Relaxed structures: amorphous SiO2/HfO2 with an oxide layer of 75% Pb and 25% Nb

Each slab has the added oxide between SiO2 below and HfO2 above. Learned potentials melted, quenched and relaxed it. DFT then relaxed only its middle, for up to 12 steps.

A slab (Hf24Nb2O107Pb6Si24), relaxed in r2SCAN:
163
Lattice="10.5 0 0 0 10.5 0 0 0 30" pbc="T T F"
O 7.79 6.24 5.45
O 10.41 6.859 5.44
O 4.939 6.402 5.502
O 6.233 4.165 5.675
O 9.533 4.225 5.78
O 2.525 7.428 5.825
O 0.733 9.463 5.811
O 2.498 0.951 5.99
Si 6.339 5.727 6.005
Si 9.263 5.832 6.032
O 10.414 1.648 6.096
O 7.831 2.153 6.072
O 5.089 1.95 6.234
Si 0.988 7.881 6.16
Si 1.001 0.464 6.438
Si 6.422 2.822 6.542
Si 9.294 2.764 6.506
Si 3.802 6.824 6.617
Si 3.625 1.691 6.901
O 2.949 3.075 7.388
O 3.467 5.588 7.65
O 6.349 5.993 7.612
O 4.55 7.909 7.582
O 9.305 6.053 7.657
O 0.857 7.606 7.763
O 0.977 0.293 8.044
O 1.061 4.887 7.999
O 3.947 0.714 8.135
O 9.174 3.035 8.129
O 6.599 3.22 8.129
O 7.126 8.416 8.086
Si 2.572 4.368 8.262
Si 5.906 7.375 8.317
Si 0.24 6.236 8.392
O 9.079 9.995 8.775
O 6.504 0.295 8.88
Si 7.905 3.385 9.107
Si 7.565 9.588 9.105
Si 10.482 0.086 9.377
Si 4.899 0.317 9.387
O 8.063 4.844 9.714
O 2.715 4.138 9.824
O 0.259 6.487 9.927
O 6.284 6.821 10.01
O 4.636 9.339 9.972
O 7.666 2.295 10.22
O 0.812 9.525 10.306
O 9.986 1.256 10.534
O 4.561 1.519 10.462
O 7.701 9.018 10.651
Si 7.48 5.882 10.783
Si 2.61 4.717 11.338
Si 8.632 1.781 11.387
O 3.398 6.079 11.501
Si 0.038 6.237 11.479
O 8.883 6.359 11.572
Pb 4.57 7.956 11.703
O 0.994 4.925 11.835
Si 4.354 2.179 11.918
Si 0.766 9.105 11.877
O 6.718 5.101 11.994
O 7.846 0.588 12.137
O 3.252 3.397 12.119
Si 8.208 9.509 12.122
O 0.742 7.507 12.196
O 5.808 2.676 12.404
O 9.819 9.575 12.412
O 8.472 3.045 12.46
O 2.013 9.706 12.693
Si 6.978 3.694 12.841
O 3.922 1.007 12.953
O 7.622 8.637 13.316
Si 2.729 0.209 13.821
O 1.645 1.24 14.38
O 6.728 4.043 14.384
Pb 6.709 6.674 14.538
O 8.949 5.883 14.699
Pb 5.703 0.226 14.849
Pb 1.759 3.4 14.761
O 8.894 0.522 14.877
O 3.614 9.867 14.863
Pb 9.421 8.784 15
O 10.098 3.171 15.422
O 5.177 1.979 16.026
O 7.532 8.26 16.107
Nb 9.208 4.875 16.183
Nb 9.226 1.58 16.284
Hf 6.001 3.69 16.342
O 4.446 5.02 16.384
O 0.666 5.225 16.385
O 7.238 5.558 16.649
O 8.039 3.235 16.651
O 0.158 0.776 17.23
O 7.848 0.791 17.375
O 9.399 6.355 17.705
Hf 7.516 7.197 17.778
Hf 4.102 5.462 18.24
Hf 0.774 5.511 18.323
O 2.474 6.704 18.329
O 5.636 6.726 18.442
O 5.53 3.824 18.462
O 9.989 3.873 18.542
Pb 4.138 10.489 18.615
O 2.426 4.169 18.678
O 6.323 9.072 18.698
O 2.165 9.255 18.688
O 9.34 9.113 18.751
Hf 0.582 10.449 19.011
Hf 7.699 -0.001 19.164
O 2.007 1.297 19.615
O 6.234 1.246 19.815
O 9.43 1.161 19.812
O 7.716 6.941 19.945
O 0.546 6.747 20.065
Hf 2.395 7.832 20.14
Hf 5.976 3.092 20.239
Hf 9.461 3.075 20.218
Hf 2.374 3.054 20.298
Hf 5.753 7.802 20.271
O 4.062 6.652 20.391
Hf 9.405 7.926 20.395
O 4.186 9.219 20.631
O 7.716 3.923 20.729
O 4.179 3.756 20.82
O 0.623 9.274 20.806
O 0.681 3.917 20.862
O 7.764 9.33 20.901
O 2.43 2.793 22.454
O 5.928 2.792 22.454
O 9.429 2.792 22.455
O 2.427 8.042 22.456
O 5.929 8.042 22.457
O 9.429 8.042 22.457
O 5.931 0.067 22.65
O 2.432 5.318 22.647
O 2.43 0.067 22.65
O 9.429 0.066 22.655
O 5.928 5.317 22.651
O 9.43 5.315 22.654
Hf 0.681 4.204 22.938
Hf 4.18 4.203 22.939
Hf 7.678 4.204 22.939
Hf 0.68 9.453 22.942
Hf 4.179 9.454 22.939
Hf 7.679 9.453 22.944
Hf 2.431 1.54 24.037
Hf 5.93 1.538 24.038
Hf 9.429 1.538 24.039
Hf 2.431 6.787 24.038
Hf 5.929 6.788 24.04
Hf 9.431 6.788 24.04
O 0.68 2.83 24.408
O 4.179 2.831 24.41
O 7.675 2.83 24.41
O 0.68 8.078 24.412
O 4.176 8.081 24.409
O 7.679 8.08 24.415
O 0.68 0.391 24.465
O 4.181 0.391 24.464
O 7.679 0.391 24.469
O 0.683 5.638 24.463
O 4.18 5.64 24.466
O 7.678 5.641 24.464

A slab (Hf24Nb2O107Pb6Si24), relaxed in r2SCAN:
163
Lattice="10.5 0 0 0 10.5 0 0 0 30" pbc="T T F"
O 7.074 5.351 5.43
O 8.519 3.264 5.501
O 4.987 6.878 5.59
O 9.658 9.838 5.621
O 0.181 1.954 5.769
O 0.359 4.674 5.782
O 10.15 7.222 5.793
O 5.812 2.971 5.868
O 3.707 4.437 5.905
O 2.232 6.563 5.86
O 7.643 7.976 5.87
Si 7.146 3.866 6.098
Si 6.57 6.749 6.08
Si 9.993 3.36 6.192
Si 3.713 6.039 6.253
Si 9.18 8.419 6.297
Si 0.029 0.477 6.421
Si 0.732 6.16 6.361
O 3.584 1.677 6.513
Si 4.358 3.107 6.602
O 1.559 10.446 6.629
Si 2.772 0.63 7.471
O 7.267 3.893 7.723
O 6.54 6.491 7.669
O 9.819 3.483 7.804
O 9.779 0.637 7.865
O 3.912 6.239 7.857
O 9.44 8.628 7.916
O 0.684 6.24 7.991
O 3.672 9.899 8.073
O 4.418 3.445 8.172
O 2.139 1.494 8.7
Si 8.556 4.02 8.678
Si 5.299 6.483 8.681
Si 9.726 9.904 8.942
O 8.817 5.601 9.001
O 5.234 7.994 9.28
Si 10.342 6.2 9.368
Si 4.23 9.257 9.43
Si 4.433 3.847 9.707
O 5.367 5.234 9.753
O 0.585 10.193 9.824
O 8.447 9.844 9.967
Si 1.375 1.115 10.102
O 8.432 3.189 10.055
O 4.907 0.02 10.184
O 2.975 4.263 10.153
O 0.679 5.212 10.329
O 10.37 7.577 10.251
O 2.977 8.699 10.264
O 0.284 2.168 10.656
O 4.877 2.617 10.683
O 7.56 7.432 10.919
O 2.639 1.073 11.143
Si 4.274 1.158 11.166
Si 2.049 5.077 11.165
Si 9.401 2.719 11.332
Si 7.955 8.947 11.276
O 2.839 6.454 11.592
Pb 7.119 5.468 11.684
Si 2.889 8.079 11.746
Si 10.494 7.918 11.88
O 9.576 4.133 12.125
O 6.72 9.587 12.119
O 9.297 8.925 12.241
O 8.701 1.732 12.34
O 1.439 8.535 12.303
O 1.838 4.247 12.511
O 4.185 8.601 12.596
O 4.771 0.722 12.653
O 10.382 6.537 12.692
Si 5.368 9.721 13.018
Si 9.672 5.234 13.335
O 8.152 5.545 13.711
O 4.221 4.364 13.97
Pb 7.552 2.064 14.234
Nb 2.478 4.678 14.275
O 0.181 4.741 14.493
Pb 5.419 6.416 14.539
O 5.736 9.559 14.564
O 2.662 6.41 14.936
O 9.099 2.658 15.772
O 2.091 3.668 15.819
O 5.659 5.246 16.238
O 8.815 5.376 16.349
O 7.223 0.563 16.504
Nb 10.365 4.468 16.464
O 4.485 7.978 16.486
Hf 6.096 9.247 16.628
Hf 2.755 7.053 16.933
O 0.887 5.891 16.973
O 7.281 7.724 17.046
Pb 9.844 8.636 17.34
Pb 3.722 3.417 17.433
Hf 7.127 5.628 17.402
Hf 8.393 1.85 17.474
O 1.925 8.533 17.917
O 10.095 3.314 18.019
O 9.626 0.303 18.107
O 7.144 3.551 18.103
O 3.275 5.587 18.136
O 5.766 9.838 18.503
O 2.66 0.449 19.138
O 6.063 5.657 19.092
O 9.209 5.631 19.168
O 2.561 3.455 19.438
O 9.442 8.527 19.543
O 8.346 1.895 19.677
Hf 2.491 8.995 19.813
O 5.178 2.111 19.904
Hf 9.62 3.621 19.951
Hf 6.169 3.862 19.973
O 3.768 7.376 20.04
Hf 9.559 0.193 20.125
Hf 2.693 5.517 20.124
O 1.331 7.174 20.132
Hf 5.913 0.325 20.194
Pb 5.942 7.51 20.3
Hf 2.303 1.775 20.425
O 0.345 1.968 20.396
Hf 9.948 6.838 20.458
O 0.678 4.779 20.815
O 0.889 9.868 20.836
O 7.725 10.07 20.84
O 7.87 4.274 20.892
O 4.403 4.673 20.862
O 4.303 9.862 20.858
O 2.555 0.766 22.455
O 6.06 0.763 22.454
O 9.557 0.766 22.458
O 2.554 6.017 22.456
O 6.059 6.013 22.451
O 9.56 6.014 22.452
O 6.058 3.486 22.645
O 6.059 8.735 22.648
O 9.557 8.737 22.648
O 2.558 3.487 22.651
O 9.559 3.486 22.653
O 2.557 8.739 22.653
Hf 0.808 4.602 22.94
Hf 4.308 4.601 22.936
Hf 7.809 4.6 22.934
Hf 0.806 9.853 22.94
Hf 4.308 9.851 22.937
Hf 7.808 9.852 22.938
Hf 2.558 2.014 24.04
Hf 6.058 2.015 24.037
Hf 9.557 2.015 24.044
Hf 2.557 7.265 24.041
Hf 6.058 7.263 24.037
Hf 9.557 7.264 24.038
O 0.807 0.72 24.415
O 4.307 0.718 24.409
O 7.808 0.72 24.414
O 0.805 5.97 24.414
O 4.31 5.968 24.41
O 7.809 5.969 24.407
O 0.808 3.163 24.467
O 4.309 3.16 24.463
O 7.804 3.163 24.465
O 0.805 8.412 24.465
O 4.308 8.41 24.464
O 7.806 8.411 24.465

A slab (Hf24Nb2O107Pb6Si24), relaxed in r2SCAN:
163
Lattice="10.5 0 0 0 10.5 0 0 0 30" pbc="T T F"
O 1.726 0.815 5.408
O 8.563 4.352 5.461
O 8.873 7.211 5.541
O 9.904 9.843 5.529
O 4.494 1.259 5.606
O 7.326 1.817 5.732
O 9.898 2.016 5.766
O 2.766 3.223 5.789
O 5.592 3.574 6.013
Si 0.227 0.651 6.07
Si 2.967 1.622 6.1
Si 8.563 2.838 6.147
Si 8.208 5.837 6.117
O 6.58 5.995 6.07
Si 5.797 2.002 6.274
O 1.761 5.754 6.293
Si 9.53 8.482 6.356
Si 2.728 4.519 6.742
Si 5.654 4.928 6.878
O 0.451 7.987 6.91
O 4.114 5.325 7.004
Si 1.43 6.865 7.445
O 8.553 8.902 7.57
O 0.432 0.506 7.685
O 2.876 1.287 7.694
O 8.64 5.703 7.688
O 5.712 1.647 7.845
O 8.455 3.114 7.761
O 2.737 7.598 8.075
O 2.188 3.916 8.158
O 6.353 4.644 8.325
Si 7.969 4.474 8.535
Si 1.719 0.686 8.669
O 0.811 6.047 8.697
O 6.681 10.021 8.988
Si 8.082 9.222 9.067
Si 6 0.972 9.28
O 1.872 9.708 9.264
Si 1.702 4.85 9.366
Si 2.644 8.341 9.528
O 7.946 7.836 9.904
O 9.073 10.188 9.944
O 1.465 1.579 9.973
O 8.518 4.484 10.027
O 4.688 0.69 10.195
O 6.838 1.993 10.22
O 3.035 5.373 10.178
O 4.059 8.758 10.167
O 0.79 4.095 10.426
O 1.904 7.546 10.769
Si 4.133 10.045 11.194
Si 1.49 1.123 11.531
Si 2.708 6.307 11.48
Si 7.944 7.618 11.515
Si 8.601 4.627 11.633
Si 9.158 10.376 11.564
O 2.775 0.19 11.826
Si 6.98 2.117 11.859
O 8.633 6.215 11.947
O 0.177 0.278 11.952
Si 0.94 3.987 12.042
O 6.438 7.444 12.008
O 8.225 1.064 12.16
O 7.418 3.675 12.191
O 8.692 8.92 12.184
O 3.929 6.851 12.35
O 1.593 2.529 12.366
O 9.887 4.054 12.471
O 1.818 5.316 12.455
O 4.871 9.418 12.491
O 5.733 1.783 12.762
Si 5.139 7.838 12.887
Pb 4.192 1.92 14.376
O 5.352 7.623 14.439
O 1.309 3.85 14.885
Pb 2.82 5.656 15.042
Pb 8.708 2.975 15.129
O 4.507 3.969 15.306
Pb 7.249 6.832 15.45
Pb 7.026 10.233 15.566
O 9.039 0.876 15.847
O 0.266 6.252 15.778
O 5.835 1.672 16.148
O 1.127 8.886 16.145
O 1.333 1.666 16.493
Nb 1.06 3.523 16.695
O 7.116 4.704 16.657
Hf 0.123 0.023 16.884
Hf 5.559 3.455 16.93
O 6.853 8.392 16.93
O 9.675 3.791 17.003
O 2.483 4.799 17.085
Nb 0.301 7.437 17.086
O 9.386 8.904 17.275
O 9.247 6.552 18.127
O 1.593 6.84 18.413
O 4.377 3.638 18.54
Hf 8.201 4.872 18.462
O 9.988 0.843 18.598
O 1.415 9.786 18.59
Pb 3.042 1.247 18.748
O 6.903 3.026 18.669
O 1.517 3.296 18.729
Hf 7.95 8.294 18.732
O 6.891 6.433 18.879
O 7.213 10.375 18.928
Hf 2.836 5.009 19.208
O 4.002 6.783 19.315
Hf 2.702 8.374 19.282
O 4.27 9.589 19.31
Hf 8.339 1.62 19.436
O 9.258 3.588 19.619
O 9.353 8.882 20.044
O 4.562 1.482 20.389
Hf 5.562 3.211 20.414
Hf 0.26 10.17 20.409
Hf 5.778 10.291 20.398
Hf 0.489 3.018 20.492
Hf 5.663 6.424 20.474
O 1.706 1.365 20.741
O 4.338 4.793 20.72
O 6.574 8.349 20.683
O 1.652 4.718 20.817
O 6.94 4.817 20.838
O 6.967 1.511 20.936
O 1.79 8.644 20.926
O 9.62 1.362 20.956
O 0.52 3.143 22.544
O 5.77 3.143 22.55
O 0.518 6.644 22.545
O 5.768 6.645 22.55
O 0.518 10.143 22.545
O 5.767 10.144 22.55
O 3.049 3.144 22.743
O 8.297 3.144 22.747
O 3.047 6.643 22.744
O 8.295 6.647 22.748
O 3.046 10.144 22.744
O 8.295 10.145 22.747
Hf 1.935 1.394 23.028
Hf 7.184 1.395 23.035
Hf 1.936 4.892 23.028
Hf 7.186 4.895 23.034
Hf 1.934 8.393 23.028
Hf 7.182 8.395 23.037
Hf 4.521 3.142 24.134
Hf 9.773 3.144 24.131
Hf 4.519 6.642 24.134
Hf 9.771 6.644 24.131
Hf 4.518 10.143 24.135
Hf 9.771 10.143 24.131
O 0.566 1.395 24.499
O 5.815 1.393 24.507
O 0.567 4.892 24.499
O 5.815 4.893 24.504
O 0.566 8.394 24.502
O 5.814 8.394 24.509
O 3.373 1.395 24.557
O 8.626 1.395 24.56
O 3.375 4.894 24.558
O 8.627 4.896 24.559
O 3.373 8.394 24.556
O 8.626 8.396 24.56

A slab (Hf24Nb2O107Pb6Si24), relaxed in r2SCAN:
163
Lattice="10.5 0 0 0 10.5 0 0 0 30" pbc="T T F"
O 0.976 9.902 5.442
O 9.453 1.031 5.45
O 2.692 1.472 5.463
O 9.105 8.671 5.649
O 3.424 9.337 5.635
O 3.265 4.152 5.685
O 4.354 6.725 5.708
O 8.498 3.562 5.832
Si 9.963 10.041 5.962
O 0.69 3.065 6.081
O 5.934 4.643 6.12
Si 2.359 10.477 6.057
Si 9.647 2.476 6.245
Si 2.338 2.895 6.213
O 8.193 6.123 6.176
Si 4.397 5.188 6.323
Si 4.208 8.184 6.455
Si 7.524 4.675 6.56
O 5.645 8.907 6.734
Si 8.807 7.499 6.782
O 10.143 7.243 7.645
O 9.979 10.101 7.584
O 2.252 0.192 7.689
O 9.347 2.107 7.808
O 2.799 2.696 7.769
O 3.351 7.867 7.808
O 7.481 0.161 7.936
O 3.961 5.355 7.892
O 7.769 8.031 7.889
Si 6.704 9.219 7.919
O 7.533 4.379 8.147
Si 9.003 0.622 8.365
Si 2.952 1.328 8.634
Si 3.072 6.487 8.644
O 1.5 6.109 8.777
O 4.458 0.77 8.898
Si 0.046 6.742 9.122
O 5.878 9.15 9.329
O 9.461 5.599 9.531
Si 8.114 4.736 9.626
O 9.196 0.51 9.945
O 2.19 1.552 10.025
Si 5.311 10.48 10.045
O 3.569 6.759 10.137
O 0.077 7.841 10.273
O 6.873 5.51 10.354
O 8.593 3.447 10.532
O 6.615 0.735 10.679
Si 8.134 0.303 11.148
O 4.364 10.225 11.329
Si 1.873 1.744 11.585
O 0.433 2.468 11.727
Si 3.401 6.798 11.737
Si 9.345 2.852 11.847
O 5.216 4.081 11.784
Si 6.065 5.484 11.761
O 8.24 9.404 11.886
O 8.535 1.483 12.231
O 4.987 6.635 12.156
O 1.935 0.252 12.274
O 3.053 2.604 12.306
O 2.329 5.769 12.319
Pb 10.088 8.172 12.327
O 2.873 8.273 12.257
Si 3.267 9.811 12.438
Si 4.339 3.355 12.943
O 7.223 5.612 12.876
O 9.231 3.852 13.095
Pb 6.55 0.483 13.761
O 5.406 2.459 13.828
Si 8.394 5.054 13.857
O 3.94 10.065 13.895
O 3.917 4.353 14.158
O 9.491 6.144 14.242
Pb 1.559 5.056 14.25
O 7.514 4.372 15.076
O 7.873 1.21 15.482
O 1.272 2.647 15.547
Hf 5.514 3.904 15.499
Si 3.983 9.877 15.54
O 3.914 8.293 15.861
O 5.357 0.114 16.011
O 2.741 0.194 16.18
O 5.242 5.643 16.316
O 3.884 3.006 16.716
Nb 2.199 2.009 16.893
Nb 7.099 0.583 17.013
O 6.39 2.849 17.044
Pb 8.811 3.394 16.967
O 7.613 9.392 17.03
Pb 7.832 7.002 17.23
Hf 4.133 6.947 17.331
O 2.213 6.202 17.564
Pb 1.229 9.056 17.596
O 1.093 0.813 18.085
O 8.445 1.346 18.2
O 1.45 3.298 18.308
O 5.91 7.54 18.309
Hf 4.982 2.968 18.525
O 3.314 8.52 18.466
O 7.833 4.822 18.559
O 3.512 1.606 18.929
O 4.077 4.894 18.886
Hf 1.726 5.128 19.142
O 8.518 8.168 19.242
O 6.12 1.314 19.288
O 10.422 5.573 19.713
Hf 0.99 1.808 19.873
O 0.994 8.409 19.89
O 9.781 2.851 20.007
Hf 6.52 8.204 20.111
Hf 8.199 1.413 20.197
Hf 8.702 4.778 20.303
O 10.05 0.279 20.35
Hf 3.127 8.421 20.39
O 4.949 9.593 20.438
Hf 4.365 1.014 20.611
O 4.905 3.149 20.628
Hf 9.71 8.851 20.596
O 4.955 7.049 20.708
Hf 4.476 5.143 20.814
O 2.56 6.3 20.765
O 2.057 3.175 20.929
O 7.603 9.977 20.931
O 2.491 10.38 20.906
O 7.519 3.159 20.987
O 7.52 6.499 20.968
O 3.538 1.372 22.567
O 8.789 1.371 22.569
O 3.537 4.865 22.565
O 8.787 4.867 22.57
O 3.536 8.37 22.562
O 8.785 8.369 22.568
O 1.01 1.374 22.763
O 6.26 1.366 22.757
O 1.008 4.869 22.761
O 6.259 4.863 22.762
O 1.008 8.37 22.763
O 6.258 8.365 22.759
Hf 7.377 3.116 23.05
Hf 2.122 6.619 23.047
Hf 2.124 10.121 23.049
Hf 7.375 10.117 23.05
Hf 2.127 3.122 23.051
Hf 7.373 6.615 23.05
Hf 4.786 8.364 24.148
Hf 4.792 1.365 24.151
Hf 10.04 1.371 24.154
Hf 4.789 4.863 24.151
Hf 10.04 4.868 24.154
Hf 10.037 8.368 24.153
O 3.497 3.12 24.526
O 8.746 3.119 24.527
O 3.492 6.62 24.518
O 8.742 6.622 24.525
O 3.494 10.117 24.522
O 8.743 10.119 24.525
O 0.688 3.122 24.58
O 5.939 3.112 24.576
O 0.684 6.618 24.576
O 5.933 6.613 24.574
O 0.685 10.121 24.575
O 5.936 10.115 24.572

A slab (Hf24Nb2O107Pb6Si24), relaxed in r2SCAN:
163
Lattice="10.5 0 0 0 10.5 0 0 0 30" pbc="T T F"
O 9.097 1.572 5.378
O 8.231 4.339 5.467
O 7.171 6.848 5.468
O 8.261 9.441 5.524
O 0.413 10.182 5.767
Si 9.341 0.075 6.029
O 5.529 4.785 6.138
Si 7.1 5.345 6.148
O 3.192 10.084 6.119
Si 8.939 3.014 6.17
Si 7.196 8.347 6.156
O 5.653 8.899 6.174
O 5.599 0.946 6.352
O 2.897 3.779 6.591
O 10.487 3.394 6.681
Si 4.717 10.113 6.739
Si 1.708 10.411 6.751
O 1.726 1.472 7.19
O 7.702 2.66 7.194
Si 4.393 4.19 7.197
Si 1.526 3.075 7.255
Si 6.295 1.896 7.491
O 9.164 0.213 7.647
O 7.541 5.536 7.708
O 7.702 8.119 7.685
O 5.116 2.912 7.893
O 1.435 9.415 8.007
O 4.487 10.1 8.348
O 4.138 5.215 8.43
O 6.744 0.899 8.682
Si 7.386 6.855 8.652
O 1.603 3.578 8.788
Si 8.28 0.438 8.967
O 5.848 6.997 9.151
O 9.258 1.636 9.427
Si 1.589 9.436 9.627
Si 4.693 6.015 9.708
Si 4.511 10.388 9.947
O 8.273 6.75 10.001
O 1.281 7.896 9.961
O 8.09 9.863 10.164
Si 1.192 3.824 10.348
O 2.975 10.003 10.283
O 0.506 10.339 10.423
O 3.586 6.883 10.488
O 4.958 1.365 10.595
O 1.462 5.368 10.639
O 5.521 9.335 10.621
O 10.102 3.617 10.744
Si 9.13 2.335 10.835
O 5.242 4.928 10.764
O 7.537 2.594 10.947
Si 2.027 6.831 10.906
O 2.074 2.868 11.298
Si 6.948 9.588 11.321
Si 6.194 1.88 11.57
Si 8.123 6.825 11.633
Si 0.27 0.122 12.003
O 9.605 1.295 12.029
O 7.413 8.238 12.065
O 6.743 0.46 12.229
O 7.279 5.552 12.22
Si 5.819 4.792 12.265
O 9.587 6.778 12.294
O 1.691 7.281 12.428
O 5.819 3.148 12.541
O 1.544 0.772 12.776
O 10.39 9.251 12.755
Si 2.037 2.391 12.883
Si 0.222 7.665 13.074
O 4.412 8.291 13.353
O 4.931 5.364 13.481
O 3.458 2.292 13.593
O 0.951 3.257 13.689
Pb 9.189 3.345 13.913
Pb 3.543 10.09 14.236
O 0.242 7.331 14.611
Nb 4.196 6.983 14.694
Pb 4.764 3.499 15.082
O 6.912 2.935 15.365
O 2.854 5.83 15.477
O 2.961 8.375 15.561
O 5.583 7.089 15.797
O 9.735 3.034 15.979
Pb 1.489 3.791 16.17
Hf 1.335 7.365 16.337
Pb 8.02 7.585 16.564
O 7.757 5.441 16.751
Hf 7.994 3.578 16.893
O 0.412 5.6 16.873
O 0.24 8.88 16.902
Pb 5.262 5.725 18.251
O 6.744 3.202 18.52
O 4.076 3.285 18.494
O 6.737 7.72 18.541
O 9.314 0.407 18.641
O 9.3 3.735 18.619
O 1.429 7.257 18.596
O 9.35 7.277 18.623
O 4.048 7.652 18.55
O 1.306 0.412 18.738
O 4.084 0.374 18.691
O 1.318 3.716 18.723
O 6.518 0.37 18.75
Hf 0.071 5.565 18.943
Hf 0.031 9.164 18.863
Hf 5.263 9.143 19.131
Hf 0.008 2.031 19.162
Nb 5.204 1.953 19.187
O 3.774 5.519 20.124
Hf 2.644 0.275 20.24
Hf 7.958 0.297 20.205
Hf 2.751 3.815 20.18
Hf 7.874 3.856 20.231
Hf 2.751 7.306 20.153
Hf 7.941 7.285 20.18
O 9.094 5.52 20.394
O 9.039 9.065 20.361
O 9.045 2.075 20.548
O 6.601 5.532 20.525
O 3.879 2.025 20.625
O 1.308 5.559 20.62
O 1.306 9.048 20.576
O 3.842 9.1 20.576
O 1.312 2.046 20.705
O 6.473 2.088 20.708
O 6.536 9.061 20.707
O 2.438 0.303 22.325
O 7.69 0.311 22.331
O 2.441 3.807 22.326
O 7.691 3.801 22.331
O 2.44 7.305 22.33
O 7.69 7.305 22.331
O 5.162 0.306 22.521
O 10.411 0.305 22.52
O 5.163 3.804 22.524
O 10.413 3.807 22.523
O 5.164 7.305 22.525
O 10.411 7.306 22.524
Hf 1.027 2.056 22.807
Hf 6.28 2.055 22.817
Hf 1.028 5.556 22.812
Hf 6.277 5.554 22.814
Hf 1.028 9.056 22.811
Hf 6.277 9.057 22.812
Hf 3.691 0.304 23.91
Hf 8.943 0.305 23.915
Hf 3.691 3.803 23.913
Hf 8.943 3.804 23.916
Hf 3.692 7.304 23.914
Hf 8.942 7.305 23.914
O 2.397 2.056 24.28
O 4.838 2.053 24.339
O 7.648 2.058 24.294
O 10.091 2.054 24.335
O 2.397 5.556 24.287
O 4.838 5.554 24.338
O 7.648 5.556 24.287
O 10.089 5.555 24.338
O 2.397 9.059 24.285
O 4.838 9.055 24.336
O 7.647 9.059 24.285
O 10.089 9.055 24.338

A slab (Hf24Nb2O107Pb6Si24), relaxed in r2SCAN:
163
Lattice="10.5 0 0 0 10.5 0 0 0 30" pbc="T T F"
O 8.393 4.509 5.247
O 8.244 7.063 5.237
O 7.973 9.884 5.322
O 0.347 5.81 5.458
O 7.394 2.097 5.589
O 5.726 4.216 5.722
O 3.001 4.612 5.751
Si 9.213 5.822 5.773
O 9.852 1.128 5.925
Si 7.237 3.66 6.026
Si 8.248 0.815 6.098
Si 8.273 8.459 6.078
O 0.649 3.451 6.169
Si 1.443 4.853 6.261
O 4.195 2.248 6.358
Si 4.308 3.884 6.445
O 9.821 8.393 6.515
Si 0.405 1.994 6.805
O 1.873 1.411 7.056
O 1.326 9.439 7.325
Si 3.43 1.327 7.446
O 9.158 5.789 7.4
O 7.431 8.527 7.494
O 7.485 3.846 7.638
O 3.8 10.243 7.55
O 7.784 0.582 7.652
O 1.698 5.361 7.792
Si 0.031 8.687 7.918
O 4.382 4.26 8.049
O 3.086 7.684 8.113
O 10.147 2.132 8.201
Si 2.68 9.255 8.173
Si 8.338 4.94 8.496
Si 7.905 9.722 8.532
Si 1.965 6.646 8.731
O 0.535 7.417 8.788
O 3.798 1.893 8.918
O 9.495 9.501 8.862
Si 4.486 3.314 9.374
O 7.46 5.971 9.393
O 9.41 4.249 9.521
Si 9.966 2.738 9.645
O 2.344 9.69 9.722
O 5.948 3.218 10.004
O 7.253 9.793 10.002
O 2.366 6.029 10.145
O 0.955 2.606 10.258
O 3.569 3.896 10.591
O 8.97 1.976 10.676
Si 7.307 6.54 10.909
O 5.839 7.273 11.092
O 8.415 7.742 11.199
Si 2.859 9.899 11.239
O 4.445 9.584 11.284
Si 2.65 5.01 11.427
Si 7.901 9.274 11.424
O 2.555 0.955 11.708
Si 1.52 2.206 11.713
O 7.506 5.358 11.977
O 9.016 10.269 12.046
Pb 5.829 3.827 12.104
Si 5.348 8.488 12.075
Si 9.202 1.37 12.163
O 1.902 3.679 12.319
O 1.422 6.074 12.347
O 2.204 8.816 12.277
O 3.781 5.711 12.399
O 6.704 9.252 12.517
O 0.235 1.712 12.621
Pb 10.06 4.874 12.828
O 8.247 2.128 13.24
Nb 2.712 7.178 13.264
O 4.493 7.98 13.37
O 1.472 7.715 14.728
O 6.742 0.551 14.948
O 6.464 3.809 14.896
O 0.164 5.359 14.956
O 2.905 5.821 14.986
Nb 7.495 2.323 15.059
Pb 1.993 10.483 15.199
Si 1.421 6.254 15.544
O 4.14 0.331 15.726
O 8.898 2.815 16.108
Si 5.675 0.413 16.191
Pb 4.561 4.307 16.191
O 6.105 1.926 16.845
Pb 9.324 4.966 16.839
Pb 4.233 8.107 16.762
O 5.596 6.094 16.96
O 1.699 9.504 17.02
O 1.186 6.139 17.127
O 6.034 9.605 17.09
O 0.044 1.061 18.591
O 7.72 0.598 18.669
O 0.04 4.139 18.722
O 5.513 4.087 18.782
Hf 6.234 6.154 18.839
O 7.572 7.731 18.768
O 2.556 0.867 18.929
Hf 6.415 2.202 18.923
O 2.617 7.703 18.856
O 5.109 7.935 18.936
Hf 1.427 9.533 18.939
O 5.193 0.635 19.033
O 2.603 4.407 19.103
Hf 1.341 6.16 19.241
O 0.051 7.839 19.165
Hf 6.579 9.482 19.222
Hf 1.428 2.521 19.276
O 8.061 5.457 19.537
Hf 9.22 0.818 20.03
O 8.067 2.611 20.042
Hf 8.902 7.446 20.308
Hf 4.13 4.121 20.426
Hf 9.318 4.138 20.39
Hf 3.889 0.722 20.524
O 8.269 9.45 20.511
O 5.124 5.991 20.631
Hf 3.86 7.837 20.566
O 0.277 10.088 20.637
O 2.774 9.526 20.656
O 0.175 2.461 20.819
O 2.829 2.501 20.803
O 5.379 2.47 20.784
O 10.395 5.839 20.826
O 5.402 9.495 21.029
O 2.346 6.47 21.102
O 7.613 6.882 21.916
O 9.921 7.887 22.17
O 9.391 3.848 22.387
O 4.247 4.252 22.467
Hf 0.172 9.782 22.541
O 4.264 0.872 22.626
O 6.878 0.87 22.576
O 9.585 0.975 22.604
O 6.775 4.317 22.585
O 4.314 7.722 22.591
O 1.493 4.345 22.809
Hf 0.823 6.341 22.792
Hf 5.755 2.599 22.962
Hf 5.861 6.132 22.992
O 1.565 0.686 23.134
Hf 0.422 2.543 23.069
O 1.587 8.289 23.339
Hf 5.662 9.811 23.305
Hf 8.436 7.553 23.664
O 6.46 8.08 23.794
Hf 8.347 4.245 23.988
O 9.739 5.978 24
Hf 8.215 0.932 24.14
Hf 3.041 4.348 24.112
O 9.175 9.453 24.103
Hf 3.281 7.694 24.249
Hf 3.14 1.068 24.273
O 4.388 2.669 24.502
O 7.108 2.684 24.47
O 7.309 5.919 24.49
O 4.466 5.96 24.511
O 9.584 2.602 24.622
O 2.011 6.103 24.553
O 1.91 2.678 24.674
O 3.842 9.649 24.697
O 6.598 10.489 24.88
